Relaxed surfaces of Sc2SbSe (Pbam)

Miller indices refer to the conventional cell with roughly a = 6.9 Å, b = 13.6 Å, c = 4.0 Å. A slab's termination, or an adsorbate's site, needn't be the most stable one. Unless it was free, the lattice is the bulk crystal's, which may come from another functional.

A (111) slab (16 Sb, 32 Sc and 16 Se atoms), relaxed in r2SCAN:
64
Lattice="7.961 0 0 2.0357 13.9858 0 0 0 30.5892" pbc="T T F"
Sc 2.264 9.581 8.033
Sb 7.834 10.714 8.671
Se 4.007 11.277 8.676
Sc 5.402 8.961 9.33
Se 6.881 6.773 9.369
Sb 2.906 7.335 9.569
Sc 1.989 12.106 10.373
Sc 5.877 12.074 10.414
Sc 0.808 5.262 10.493
Sc 4.917 5.269 10.478
Sc 8.315 8.621 10.827
Sb 6.858 3.128 10.853
Se 2.832 3.62 10.883
Sc 4.413 1.665 11.563
Se 7.879 13.352 11.559
Sb 3.988 13.845 11.754
Sb 5.835 9.743 12.071
Se 1.889 10.292 12.239
Sc 3.336 8.084 12.513
Sc 7.432 0.968 12.94
Se 4.86 6.013 12.973
Sb 8.784 6.597 13.024
Sc 2.824 4.358 13.571
Sc 6.841 4.38 13.617
Sc 3.876 11.38 13.635
Sc 7.85 11.446 13.609
Sc 6.32 7.852 14.249
Sb 4.901 2.232 14.29
Se 0.813 2.776 14.411
Sc 2.381 0.691 14.696
Se 5.814 12.422 15.073
Sb 1.937 13.018 15.185
Sb 3.807 8.916 15.404
Se 7.89 9.512 15.516
Sc 1.327 7.258 15.893
Se 2.895 5.173 16.178
Sc 5.349 0.096 16.34
Sb 6.768 5.717 16.3
Sc 0.884 3.591 17.018
Sc 4.828 3.569 16.972
Sc 5.855 10.488 16.98
Sc 1.868 10.555 16.954
Sb 2.885 1.351 17.565
Se 6.809 1.935 17.616
Sc 4.237 6.98 17.65
Sc 2.408 13.851 18.077
Se 3.855 11.642 18.35
Sb 7.87 12.191 18.518
Sb 1.756 8.09 18.835
Sc 7.256 6.283 19.026
Se 5.826 8.583 19.031
Se 0.876 4.329 19.706
Sb 4.811 4.821 19.736
Sc 5.39 13.313 19.762
Sc 2.9 2.687 20.096
Sc 6.752 2.68 20.111
Sc 3.755 9.828 20.217
Sc 7.827 9.86 20.175
Sb 0.802 0.613 21.02
Se 4.788 1.176 21.22
Sc 8.303 12.973 21.259
Se 1.737 10.657 21.913
Sb 5.871 11.22 21.918
Sc 3.48 12.354 22.556

A (041) slab (16 Sb, 32 Sc and 16 Se atoms), relaxed in r2SCAN:
64
Lattice="6.8682 0 0 0 21.0437 0 0 0 25.7644" pbc="T T F"
Se 1.064 5.193 7.38
Se 5.777 0.561 7.721
Sc 6.659 2.999 8.043
Sb 2.375 19.431 8.704
Sb 1.041 9.098 8.76
Sb 5.857 14.675 9.04
Sc 3.633 1.087 9.115
Sc 6.329 6.44 9.051
Sc 2.606 6.56 9.123
Sb 4.435 4.157 9.221
Sc 0.054 11.801 9.24
Sc 4.026 17.001 9.178
Sc 0.682 17.101 9.315
Se 2.332 12.687 9.874
Se 1.293 2.147 10.011
Sc 0.064 20.794 10.059
Se 4.539 7.89 10.4
Sc 3.229 10.225 10.422
Se 5.731 18.414 10.558
Sc 4.059 13.934 11.408
Sb 1.062 5.939 11.457
Sc 6.824 8.76 11.543
Sb 2.381 16.443 11.471
Sc 6.299 3.413 11.561
Sc 0.624 14.043 11.561
Sc 3.431 19.271 11.553
Sc 2.866 3.54 11.673
Sb 4.586 1.009 11.799
Sb 5.717 11.527 11.812
Se 1.171 20.169 12.544
Se 2.235 9.572 12.727
Sc 3.48 7.161 12.83
Sc 0.046 17.724 12.935
Se 5.669 15.313 13.037
Se 4.605 4.716 13.22
Sb 1.151 2.832 13.966
Sb 2.283 13.358 13.953
Sc 6.3 0.301 14.092
Sc 2.865 0.428 14.203
Sc 6.865 5.614 14.212
Sc 4.058 10.842 14.204
Sc 3.39 16.125 14.221
Sb 5.815 8.442 14.293
Sb 4.496 18.946 14.308
Sc 0.625 10.951 14.356
Se 2.297 6.471 15.206
Sc 6.663 14.66 15.342
Se 1.105 16.995 15.364
Sc 3.498 4.091 15.706
Se 4.727 1.694 15.754
Se 5.766 12.198 15.89
Sc 4.116 7.784 16.449
Sc 3.488 13.084 16.524
Sb 1.001 20.728 16.543
Sc 0.199 2.754 16.65
Sc 0.592 7.884 16.586
Sc 6.04 18.325 16.642
Sb 2.423 10.21 16.725
Sc 2.895 18.445 16.713
Sb 4.475 15.787 17.004
Sb 5.809 5.454 17.06
Sc 3.225 0.842 17.722
Se 2.343 3.281 18.043
Se 4.498 19.692 18.384

A (110) slab (8 Sb, 16 Sc and 8 Se atoms), relaxed in r2SCAN with the first 13 atoms held:
32
Lattice="4.0257 0 0 0 15.1892 0 0 0 27.6106" pbc="T T F"
Sb 2.013 3.978 12.091
Sc 0 6.211 12.18
Sc 0 13.806 12.18
Sb 2.013 8.444 12.27
Sc 0 10.43 13.211
Se 0 0.858 13.576
Sb 2.013 12.558 14.035
Sc 0 3.385 14.294
Se 0 6.012 14.813
Sc 2.013 0.169 15.243
Sc 2.013 7.764 15.243
Se 0 9.516 15.673
Sc 0 12.144 16.193
Se 0 13.089 7.385
Sc 0 0.242 8.474
Se 0 2.901 8.515
Sc 2.013 12.545 9.086
Sc 2.013 4.596 9.332
Se 0 6.429 9.366
Sc 0 8.917 10.238
Sb 2.013 15.133 10.457
Se 0 11.527 10.707
Sc 0 2.074 11.154
Sb 2.013 3.03 16.612
Se 0 14.644 16.872
Sc 0 5.257 17.271
Sb 2.013 7.123 18.225
Sc 0 9.243 18.226
Sc 0 1.567 18.358
Sb 2.013 11.499 18.45
Sc 0 13.577 19.315
Sb 2.013 0.35 20.064

A (120) slab (12 Sb, 24 Sc and 12 Se atoms), relaxed in r2SCAN with the first 16 atoms held:
48
Lattice="4.0257 0 0 0 19.2932 0 0 0 28.1927" pbc="T T F"
Sb 2.013 16.816 12.273
Sc 0 18.998 12.535
Sb 2.013 1.984 12.64
Sc 2.013 5.023 12.897
Sc 0 14.67 12.897
Sb 2.013 8.063 13.154
Sc 0 10.342 13.259
Sb 2.013 12.524 13.521
Se 0 4.9 14.697
Sc 0 2.276 14.818
Se 0 18.913 15.16
Sc 0 7.468 15.308
Sc 2.013 17.115 15.308
Se 0 15.317 15.457
Sc 0 12.661 15.798
Se 0 10.037 15.92
Sb 2.013 11.973 7.469
Sc 0 14.123 7.749
Sb 2.013 16.454 7.767
Sc 0 9.92 8.113
Sc 2.013 0.098 8.236
Sb 2.013 3.075 8.234
Sc 0 5.329 8.472
Sb 2.013 7.619 8.569
Se 0 0.008 9.864
Sc 0 16.656 9.968
Se 0 14.016 10.333
Sc 0 2.604 10.461
Sc 2.013 12.233 10.505
Se 0 10.427 10.636
Sc 0 7.771 10.943
Se 0 5.158 11.085
Sb 2.013 2.418 17.056
Sc 0 4.569 17.391
Sb 2.013 6.861 17.396
Sc 0 0.316 17.757
Sc 2.013 9.902 17.828
Sb 2.013 12.966 17.89
Sc 0 15.239 18.085
Sb 2.013 17.437 18.303
Sc 0 7.176 19.355
Se 0 9.79 19.766
Sc 0 12.463 19.812
Sc 2.013 2.694 19.888
Se 0 4.595 20.136
Sc 0 17.481 20.343
Se 0 0.902 20.474
Se 0 14.897 20.777

A (101) slab (12 Sb, 24 Sc and 12 Se atoms), relaxed in r2SCAN:
48
Lattice="7.961 0 0 0 13.5477 0 0 0 27.6696" pbc="T T F"
Sc 2.229 10.448 8.018
Se 3.961 12.245 8.266
Sb 7.788 11.702 8.358
Sc 5.383 10.164 9.441
Sc 1.889 13.461 9.731
Sc 5.85 13.451 9.776
Se 6.905 8.052 9.935
Sb 2.923 8.642 10.043
Se 7.811 1.417 10.576
Sb 3.875 1.87 10.582
Sc 0.344 10.191 10.94
Sc 0.855 6.893 11.382
Sc 4.987 6.87 11.377
Sc 1.463 3.15 11.623
Sb 5.834 11.545 11.946
Se 1.874 12.096 11.951
Se 2.876 5.402 12.202
Sb 6.967 4.834 12.266
Sc 3.355 10.054 12.756
Sc 7.861 0.01 12.989
Sc 3.833 13.535 12.971
Sc 4.459 3.498 13.085
Sb 0.821 8.74 13.538
Se 4.929 8.163 13.639
Se 5.813 1.389 14.03
Sb 1.96 1.966 14.131
Sc 6.283 10.272 14.585
Sc 2.881 6.784 14.681
Sc 6.909 6.761 14.698
Sc 7.387 3.28 14.913
Sb 3.775 11.608 15.404
Se 7.866 12.176 15.468
Sb 4.908 4.772 15.723
Se 0.907 5.322 15.719
Sc 1.318 9.924 16.047
Sc 1.926 0.119 16.288
Sc 5.755 0.096 16.292
Sc 2.437 3.417 16.729
Se 2.931 8.191 17.094
Sb 6.867 8.644 17.088
Sb 7.819 1.868 17.627
Se 3.837 1.278 17.735
Sc 0.892 6.687 17.938
Sc 4.892 6.677 17.893
Sc 5.359 3.39 18.228
Sb 2.954 4.928 19.312
Se 6.781 5.471 19.404
Sc 0.552 3.675 19.652

A (151) slab (20 Sb, 40 Sc and 20 Se atoms), relaxed in r2SCAN:
80
Lattice="7.961 0 0 2.2174 22.0248 0 0 0 26.1302" pbc="T T F"
Sc 0.748 2.141 7.786
Sb 3.129 3.458 7.903
Se 6.933 3.877 8.193
Se 2.114 19.048 8.396
Sc 3.35 0.332 8.567
Sb 6.121 13.684 8.647
Sc 1.043 5.516 8.885
Sc 4.985 5.509 8.919
Sb 6.168 19.506 8.862
Se 3.032 7.312 8.989
Se 2.129 14.014 8.996
Sc 6.006 16.52 9.094
Sc 2.218 16.581 9.232
Sb 6.964 7.802 9.399
Sc 6.299 10.891 9.394
Sc 8.626 20.855 9.704
Sb 0.934 0.588 10.106
Sc 1.521 9.034 10.284
Se 4.959 0.987 10.489
Sc 3.68 19.653 10.48
Se 8.022 16.521 10.689
Sc 6.918 2.819 10.789
Sb 3.935 10.812 10.843
Sc 4.088 13.767 10.784
Sc 8.146 13.834 10.806
Sc 2.978 2.777 10.862
Se 8.079 11.149 11.208
Se 0.983 4.52 11.28
Sc 4.478 7.931 11.257
Sb 4.193 16.829 11.262
Sb 4.924 4.937 11.702
Sc 6.645 18.506 11.803
Sc 7.419 6.516 12.144
Sb 9.172 19.938 12.358
Se 6.054 13.759 12.7
Sc 9.595 16.972 12.742
Se 5.062 20.322 12.761
Sb 1.953 8.06 12.953
Sc 0.927 0.059 13.065
Sc 4.908 0.059 13.065
Sc 2.036 11.072 13.065
Sc 6.016 11.072 13.065
Sb 2.119 14.084 13.177
Se 6.97 1.821 13.369
Sc 2.437 5.171 13.388
Se 5.979 8.385 13.43
Sb 2.86 2.206 13.772
Sc 4.613 15.628 13.986
Sc 5.387 3.637 14.328
Sb 7.108 17.206 14.428
Sb 7.839 5.314 14.869
Se 3.954 10.995 14.922
Sc 7.554 14.213 14.873
Se 3.088 17.623 14.85
Sc 3.887 8.309 15.324
Sc 7.945 8.376 15.346
Sb 8.098 11.331 15.287
Sc 5.115 19.324 15.341
Sc 9.055 19.366 15.268
Se 4.011 5.622 15.441
Sc 0.391 2.49 15.65
Se 7.073 21.156 15.641
Sc 2.55 13.109 15.846
Sb 3.138 21.555 16.024
Sc 3.406 1.289 16.426
Sc 5.733 11.252 16.737
Sb 5.068 14.341 16.732
Sc 1.854 5.562 16.898
Sc 6.026 5.623 17.036
Se 1.942 8.129 17.134
Se 9 14.832 17.142
Sc 3.028 16.627 17.245
Sc 7.047 16.634 17.211
Sb 5.864 2.637 17.268
Sb 5.911 8.459 17.483
Sc 8.683 21.811 17.563
Se 1.957 3.096 17.734
Se 5.099 18.267 17.937
Sb 8.903 18.685 18.227
Sc 3.323 20.002 18.345

A (131) slab (16 Sb, 32 Sc and 16 Se atoms), relaxed in r2SCAN:
64
Lattice="7.961 0 0 -1.854 17.0909 0 0 0 25.1864" pbc="T T F"
Se 2.019 0.263 7.376
Sb 6.168 0.67 7.893
Sc 6.339 11.251 8.006
Sb 2.973 4.16 8.141
Sc 0.53 2.375 8.233
Se 3.018 8.135 8.201
Se 6.949 4.576 8.354
Sb 6.986 8.591 8.55
Sc 1.043 6.289 8.579
Sc 4.902 6.269 8.599
Sc 3.982 15.099 8.773
Sc 0.126 15.254 8.837
Sc 1.526 10.176 9.007
Sb 3.909 12.124 8.978
Sc 3.655 1.392 9.121
Se 0.174 12.554 9.24
Sc 4.443 9.351 10.251
Se 5.977 15.323 10.376
Sb 2.117 15.893 10.753
Sc 6.514 0.515 10.881
Sb 1.053 2.026 11.02
Sc 6.907 4.257 11.117
Sc 2.952 4.287 11.178
Se 0.957 6.047 11.161
Sc 6.062 12.777 11.21
Sc 2.038 12.878 11.199
Se 4.868 2.488 11.327
Sb 4.914 6.561 11.433
Sc -0.547 8.188 11.514
Sb 1.951 9.957 11.836
Se 5.963 10.307 12.239
Sc -0.397 16.315 12.204
Se 4.034 13.288 12.947
Sc 2.433 7.28 12.982
Sb 0.085 13.639 13.35
Sc 2.583 15.407 13.672
Sb 5.083 17.034 13.754
Se 6.982 4.016 13.859
Se 2.932 0.457 14.026
Sc 0.937 2.217 14.008
Sc -0.002 10.717 13.988
Sc 3.934 10.818 13.976
Sc 4.943 2.248 14.07
Sb 2.837 4.478 14.167
Sc 5.337 5.99 14.305
Sb -0.081 7.702 14.434
Se 4.02 8.273 14.81
Sc 5.553 14.244 14.935
Se 1.861 11.041 15.947
Sc 0.235 5.112 16.065
Sb 6.088 11.472 16.208
Sc 0.51 13.419 16.179
Sc 1.909 8.341 16.349
Sc 6.015 8.496 16.414
Sc 2.847 0.215 16.607
Sc 6.949 0.236 16.588
Sb 3.011 15.005 16.637
Se 4.902 1.929 16.833
Sb 0.917 2.345 17.046
Sc 3.359 4.13 16.953
Se -0.982 15.46 16.986
Sc 3.658 12.345 17.18
Sb 5.683 5.835 17.293
Se 1.871 6.242 17.81

A (251) slab (24 Sb, 48 Sc and 24 Se atoms), relaxed in r2SCAN with the first 37 atoms held:
96
Lattice="10.5828 0 0 4.7308 18.8198 0 0 0 26.6187" pbc="T T F"
Sb 5.301 10.493 11.089
Se 10.654 14.985 11.211
Se 11.346 5.24 11.559
Sc 14.873 17.246 11.646
Sc 2.229 3.063 11.846
Sc 9.885 12.473 11.846
Sc 9.582 17.375 11.771
Sc 10.189 7.57 11.921
Sc 4.897 7.7 12.046
Se 3.694 0.885 12.133
Se 9.117 9.96 12.481
Sb 3.887 14.453 12.604
Sb 12.241 18.333 12.716
Sc 5.989 2.156 12.786
Sc 3.063 11.566 12.786
Sb 4.467 4.799 12.857
Sb 2.239 8.679 12.969
Se 7.591 13.172 13.092
Se 8.283 3.427 13.44
Sc 11.811 15.432 13.527
Sc 9.749 1.249 13.727
Sc 6.823 10.659 13.727
Sc 6.519 15.562 13.651
Sc 7.126 5.757 13.802
Sc 1.835 5.886 13.927
Se 5.362 17.892 14.014
Se 6.054 8.147 14.361
Sb 11.407 12.639 14.484
Sb 9.178 16.52 14.597
Sc 2.926 0.343 14.667
Sb 1.405 2.985 14.738
Sc 10.583 9.752 14.667
Sb 9.759 6.866 14.85
Se 4.528 11.358 14.973
Se 5.22 1.613 15.32
Sc 8.748 13.619 15.407
Sc 3.457 13.748 15.532
Se 5.898 18.63 7.44
Se 6.993 8.904 7.68
Se 9.801 4.54 8.138
Sc 0.571 2.25 8.266
Sc 8.521 6.876 8.363
Sc 5.944 11.204 8.378
Se 4.615 13.596 8.442
Sc 5.328 16.253 8.437
Sc 10.778 11.185 8.585
Sb 10.028 17.994 8.843
Sb 3.096 3.218 8.913
Sb 10.769 8.414 9.04
Sc 1.54 5.695 9.148
Sb 8.39 12.491 9.133
Sc 9.084 15.356 9.226
Se 13.565 16.817 9.272
Se 3.856 7.034 9.54
Sc 2.719 0.245 9.622
Sc 7.71 0.298 10.011
Se 6.727 2.703 10.125
Sc 5.174 4.819 10.121
Sc 8.037 9.573 10.12
Sc 13.163 14.334 10.114
Sc 2.69 9.294 10.221
Se 12.276 11.801 10.515
Sc 8.998 3.965 10.805
Sc 6.103 13.409 10.849
Sb 6.923 16.324 10.791
Sb 10.516 1.329 10.859
Sb 7.512 6.611 10.984
Sc 11.463 18.273 15.625
Sc 4.09 3.925 15.653
Sc 3.746 8.898 15.674
Sc 9.361 4.033 15.887
Se 13.025 16.149 15.877
Se 3.088 6.347 16.188
Sb 8.31 10.811 16.37
Sc 7.455 7.999 16.494
Sb 6.087 14.739 16.54
Sc 4.755 17.474 16.483
Sb 9.008 1.173 16.722
Sb 6.756 4.999 16.693
Se 11.893 9.445 17.086
Sc 11.313 6.797 17.18
Sc 5.638 11.776 17.245
Sc 10.943 11.995 17.238
Sc 8.397 16.516 17.331
Se 6.927 18.705 17.354
Sc 1.21 2.368 17.528
Sc 6.231 2.067 17.696
Se 9.598 14.171 17.966
Sc 11.819 15.47 18.099
Se 10.515 4.619 18.245
Sc 4.68 6.028 18.199
Sb 5.407 8.898 18.357
Sb 13.503 13.03 18.418
Sb 10.66 18.017 18.476
Sb 3.758 3.345 18.612
Sc 3.059 10.274 18.761

A (201) slab (16 Sb, 32 Sc and 16 Se atoms), relaxed in r2SCAN:
64
Lattice="10.5828 0 0 0 13.5477 0 0 0 26.1742" pbc="T T F"
Se 2.965 12.266 7.374
Se 9.223 1.319 8.067
Sc 0.963 0.128 8.257
Sb 1.25 8.656 8.675
Sb 6.708 11.501 8.652
Sc 3.783 10.156 8.822
Sc 9.248 10.184 8.977
Sc 4.446 13.339 9.292
Sb 7.599 4.826 9.52
Sc 9.708 6.844 9.505
Sb 2.424 2.116 9.561
Sc 10.071 3.14 9.726
Sc 4.986 3.555 9.822
Se 5.096 8.126 9.897
Se 10.516 12.127 10.106
Sc 8.232 13.539 10.236
Sc 2.816 6.96 10.605
Se 5.981 1.361 10.805
Se 0.669 5.343 10.839
Sc 6.23 10.223 11.308
Sb 8.858 8.739 11.426
Sc 0.951 10.048 11.386
Sb 3.593 11.554 11.38
Sc 6.634 6.763 11.666
Sc 1.42 0.016 11.769
Sc 7.166 3.335 12.166
Sc 1.859 3.471 12.199
Sb 4.451 4.897 12.243
Sb 9.791 1.912 12.29
Se 7.528 12.217 12.597
Se 2.044 8.149 12.795
Sc 10.366 6.72 13.098
Sc 5.235 13.494 13.076
Se 2.975 1.376 13.379
Se 8.073 5.444 13.577
Sb 5.81 8.686 13.884
Sb 0.567 11.671 13.932
Sc 8.435 10.109 14.009
Sc 3.159 10.245 13.975
Sc 3.598 6.79 14.405
Sc 8.966 13.536 14.508
Sb 6.743 1.965 14.748
Sc 4.067 3.275 14.788
Sb 1.425 4.78 14.795
Sc 9.371 3.449 14.866
Se 4.349 12.117 15.335
Se 9.62 8.135 15.369
Sc 2.202 0.186 15.569
Sc 7.369 6.765 15.939
Se 5.085 5.353 16.068
Se 10.505 1.352 16.277
Sc 5.53 9.914 16.448
Sc 0.032 10.328 16.352
Sb 2.594 8.89 16.613
Sc 5.893 0.07 16.669
Sb 8.002 11.6 16.654
Sc 0.572 6.565 16.882
Sc 6.353 3.41 17.197
Sc 1.235 3.382 17.352
Sb 3.768 1.882 17.499
Sb 8.893 4.728 17.522
Sc 4.055 6.902 17.917
Se 6.378 8.093 18.107
Se 2.053 5.492 18.8

A (230) slab (16 Sb, 32 Sc and 16 Se atoms), relaxed in r2SCAN with the first 21 atoms held:
64
Lattice="4.0257 0 0 0 34.0397 0 0 0 26.9132" pbc="T T F"
Se 0 13.329 11.263
Sb 2.013 29.833 11.547
Sc 0 15.785 12.232
Sc 2.013 32.805 12.232
Sb 2.013 1.738 12.917
Se 0 18.241 13.202
Sc 0 3.979 13.344
Sb 2.013 10.528 13.285
Sc 0 20.856 13.453
Se 0 23.534 13.491
Sc 0 8.315 13.599
Sc 2.013 25.335 13.599
Se 0 27.135 13.707
Sc 0 29.813 13.745
Sb 2.013 6.102 13.912
Sc 0 12.65 13.854
Se 0 32.428 13.996
Sb 2.013 14.892 14.281
Sc 0 0.844 14.966
Sc 2.013 17.864 14.966
Sb 2.013 20.836 15.651
Sb 2.013 31.803 7.592
Sb 2.013 6.482 7.839
Sc 0 33.882 7.937
Sc 0 4.372 8.209
Sb 2.013 2.078 8.377
Sc 0 8.56 8.432
Sb 2.013 10.849 8.775
Sc 0 30.934 9.504
Sc 2.013 13.663 9.673
Sb 2.013 16.589 10.105
Se 0 33.3 10.528
Sb 2.013 25.44 10.558
Sc 0 1.86 10.706
Sc 0 18.774 10.65
Se 0 4.515 10.78
Sc 2.013 6.301 10.857
Sc 0 23.321 10.928
Se 0 8.075 10.976
Sc 0 10.717 10.976
Sb 2.013 21.015 11.077
Sc 0 27.459 11.166
Se 0 3.353 16.033
Sc 0 6.02 15.983
Sb 2.013 29.558 15.96
Sc 2.013 10.459 16.107
Sc 0 23.042 16.095
Sc 0 14.937 16.229
Se 0 8.636 16.401
Sc 0 27.398 16.378
Se 0 12.284 16.607
Sb 2.013 25.179 16.602
Sc 0 31.602 16.582
Se 0 17.46 16.934
Sb 2.013 33.831 16.888
Sc 0 20.058 17.454
Sc 2.013 2.562 17.793
Sc 0 24.928 18.631
Se 0 22.327 18.734
Sc 2.013 29.407 18.807
Sc 0 33.861 18.895
Se 0 27.569 19.153
Se 0 31.228 19.317
Se 0 2.32 19.562

A (010) slab (4 Sb, 8 Sc and 4 Se atoms), relaxed in r2SCAN with the first 6 atoms held:
16
Lattice="4.0257 0 0 0 6.8682 0 0 0 27.8647" pbc="T T F"
Sc 0 0 12.273
Sc 2.013 3.434 12.273
Se 0 2.258 13.641
Sb 2.013 5.778 14.224
Sc 0 4.041 15.57
Sc 0 0.607 15.749
Sb 2.013 4.536 7.577
Sc 0 6.167 8.828
Sc 0 2.96 8.945
Sb 2.013 1.107 10.207
Se 0 4.605 10.961
Sb 2.013 2.353 16.991
Se 0 5.653 17.788
Sc 0 3.194 18.851
Sc 2.013 0.275 19.015
Se 0 1.234 20.507

A (251) slab (24 Sb, 48 Sc and 24 Se atoms), relaxed in r2SCAN with the first 35 atoms held:
96
Lattice="10.5828 0 0 4.7308 18.8198 0 0 0 26.0614" pbc="T T F"
Se 6.054 8.147 11.089
Sb 11.407 12.639 11.211
Sb 9.178 16.52 11.324
Sc 2.926 0.343 11.394
Sc 10.583 9.752 11.394
Sb 1.405 2.985 11.465
Sb 9.759 6.866 11.577
Se 4.528 11.358 11.7
Se 5.22 1.613 12.048
Sc 8.748 13.619 12.134
Sc 3.76 8.846 12.335
Sc 3.457 13.748 12.259
Sc 11.417 18.256 12.335
Sc 4.063 3.943 12.41
Sc 9.355 4.073 12.535
Se 12.883 16.078 12.622
Se 2.992 6.333 12.969
Sb 8.344 10.826 13.092
Sb 6.115 14.706 13.205
Sb 8.925 1.172 13.346
Sc 7.52 7.939 13.275
Sc 4.594 17.349 13.275
Sb 6.696 5.052 13.458
Se 12.048 9.545 13.581
Se 6.888 18.62 13.928
Sc 5.685 11.805 14.015
Sc 10.977 11.935 14.14
Sc 11.28 7.032 14.215
Sc 8.354 16.442 14.215
Sc 1.001 2.13 14.291
Sc 6.292 2.259 14.416
Se 9.82 14.265 14.503
Se 10.512 4.52 14.85
Sb 5.281 9.012 14.973
Sb 13.636 12.893 15.085
Sb 6.797 16.17 7.463
Sb 10.477 1.53 7.6
Sb 7.657 6.493 7.741
Sb 5.358 10.613 7.811
Se 10.595 14.846 7.849
Sc 5.88 13.439 7.861
Sc 9.291 4.116 7.986
Se 11.544 5.375 8.093
Sc 14.925 17.467 8.361
Sc 9.346 17.126 8.523
Se 3.635 0.806 8.711
Sc 2.164 3.007 8.723
Sc 5.074 7.822 8.72
Sc 10.132 7.565 8.789
Sc 9.849 12.606 8.893
Se 9.202 10.047 9.009
Sb 12.139 18.33 9.336
Sb 3.819 14.516 9.373
Sb 4.475 4.772 9.516
Sc 3.177 11.485 9.54
Sc 5.809 2.034 9.573
Sb 2.309 8.696 9.66
Se 7.51 13.188 9.863
Se 8.111 3.349 10.208
Sc 11.79 15.46 10.156
Sc 9.677 1.251 10.431
Sc 6.889 10.628 10.376
Sc 6.472 15.602 10.409
Sc 7.09 5.744 10.511
Sc 1.887 5.927 10.619
Se 5.321 17.923 10.757
Sc 4.476 6.088 15.22
Sc 12.098 15.509 15.249
Sb 10.635 18.175 15.191
Sb 3.647 3.204 15.273
Se 8.901 7.718 15.516
Sc 7.903 10.207 15.849
Sc 2.56 9.945 15.945
Sc 5.402 14.635 15.935
Se 14.384 16.769 15.89
Sc 8.611 0.392 16.049
Sc 8.005 5.207 15.954
Sc 3.288 0.459 16.37
Se 6.753 12.463 16.519
Se 7.629 2.724 16.781
Sc 1.507 4.243 16.818
Sb 2.198 7.056 16.932
Sc 9.095 13.757 16.921
Sb 10.411 11.06 17.037
Sb 7.54 16.272 17.208
Sb 0.569 1.541 17.304
Sc 10.347 8.275 17.498
Sc 5.272 3.276 17.616
Se 5.973 5.927 17.631
Sc 4.661 8.324 17.683
Sc 12.646 12.626 17.712
Sc 10.102 17.308 17.826
Sc 5.206 17.683 17.81
Se 11.394 14.973 17.948
Se 3.617 10.622 18.388
Se 4.723 0.902 18.649
